Relaxed surfaces of HfSnPt (F-43m)

Miller indices refer to the conventional cell with roughly a = 6.3 Å. A slab's termination, or an adsorbate's site, needn't be the most stable one. Unless it was free, the lattice is the bulk crystal's, which may come from another functional.

A (111) slab (4 Hf, 4 Pt and 4 Sn atoms), relaxed in r2SCAN+rVV10 with the first 6 atoms held:
12
Lattice="4.4712 0 0 -2.2356 3.8722 0 0 0 27.7775" pbc="T T F"
Sn 2.236 1.291 11.151
Pt 0 0 12.063
Hf 0 2.581 12.976
Sn 0 0 14.801
Pt 0 2.581 15.714
Hf 2.236 1.291 16.627
Sn 0 2.581 7.694
Pt 2.236 1.291 8.455
Hf 0 0 9.285
Sn 0 2.581 18.447
Pt 2.236 1.291 19.42
Hf 0 0 20.154

A (100) slab (10 Hf, 10 Pt and 10 Sn atoms), relaxed in r2SCAN+rVV10:
30
Lattice="6.3232 0 0 0 6.3232 0 0 0 30.808" pbc="T T F"
Pt 1.581 4.742 7.854
Sn 3.302 0.141 8.917
Sn 6.183 3.021 8.917
Hf 6.315 0.008 9.156
Hf 3.17 3.153 9.156
Pt 1.581 1.581 10.699
Pt 4.742 4.742 10.699
Hf 0.001 3.162 12.222
Hf 3.161 6.322 12.222
Sn 6.322 0.001 12.26
Sn 3.163 3.16 12.26
Pt 4.742 1.581 13.817
Pt 1.581 4.742 13.818
Hf 0 0 15.404
Sn 3.162 0 15.404
Sn -0.001 3.162 15.404
Hf 3.161 3.162 15.404
Pt 1.581 1.581 16.99
Pt 4.742 4.742 16.991
Sn 3.163 3.163 18.548
Sn 6.322 6.322 18.548
Hf 3.161 0.001 18.586
Hf 0.001 3.161 18.586
Pt 4.742 1.581 20.109
Pt 1.581 4.742 20.109
Hf 3.17 3.17 21.652
Hf 6.315 6.315 21.652
Sn 6.183 3.302 21.891
Sn 3.302 6.183 21.891
Pt 1.581 1.581 22.954

A (110) slab (7 Hf, 7 Pt and 7 Sn atoms), relaxed in r2SCAN+rVV10:
21
Lattice="4.4712 0 0 0 6.3232 0 0 0 28.4135" pbc="T T F"
Sn 0 3.296 7.242
Hf 0 0.029 7.597
Pt 2.236 1.563 7.642
Hf 2.236 3.135 9.691
Pt 0 4.75 9.742
Sn 2.236 6.273 9.77
Pt 2.236 1.559 11.974
Sn 0 3.145 11.962
Hf 0 6.311 11.979
Hf 2.236 3.144 14.207
Pt 0 4.728 14.207
Sn 2.236 6.303 14.207
Pt 2.236 1.559 16.44
Hf 0 6.311 16.435
Sn 0 3.145 16.451
Sn 2.236 6.273 18.643
Hf 2.236 3.135 18.722
Pt 0 4.75 18.671
Hf 0 0.029 20.817
Pt 2.236 1.563 20.772
Sn 0 3.296 21.171

A (331) slab (10 Hf, 10 Pt and 10 Sn atoms), relaxed in r2SCAN+rVV10 with the first 12 atoms held:
30
Lattice="4.4712 0 0 2.2356 9.7447 0 0 0 28.7811" pbc="T T F"
Sn 4.471 4.103 11.852
Pt 2.236 2.564 12.215
Hf 4.471 1.026 12.577
Sn 2.236 7.693 13.303
Pt 4.471 6.155 13.665
Hf 2.236 4.616 14.028
Sn 2.236 1.539 14.753
Pt 0 0 15.116
Hf 4.471 8.206 15.479
Sn 4.471 5.129 16.204
Pt 2.236 3.59 16.567
Hf 4.471 2.052 16.929
Sn 4.471 2.913 7.634
Pt 2.235 1.46 8.038
Hf 2.236 9.649 8.318
Sn 2.235 6.697 8.702
Pt 4.471 5.097 9.33
Hf 2.235 3.634 9.614
Sn 2.236 0.469 10.482
Pt 2.235 8.701 10.774
Hf 4.471 7.14 11.084
Sn 2.236 8.744 17.68
Pt 4.471 7.21 18.005
Hf 2.236 5.663 18.371
Sn 2.236 2.48 19.061
Pt 4.471 1.001 19.538
Hf 4.471 9.195 19.858
Pt 2.236 4.59 20.73
Sn 4.472 6.305 20.747
Hf 4.471 3.192 21.055
